Relaxed crystal structures

SrAl2C2 (P63/mmc), relaxed in r2SCAN:
{"group": "P6_3/mmc", "cell": {"a": 3.505, "c": 13.212}, "sites": [["Sr", "2b", 0, 0, 0.25], ["Al", "4f", "1/3", "2/3", 0.9367], ["C", "4f", "1/3", "2/3", 0.099]]}
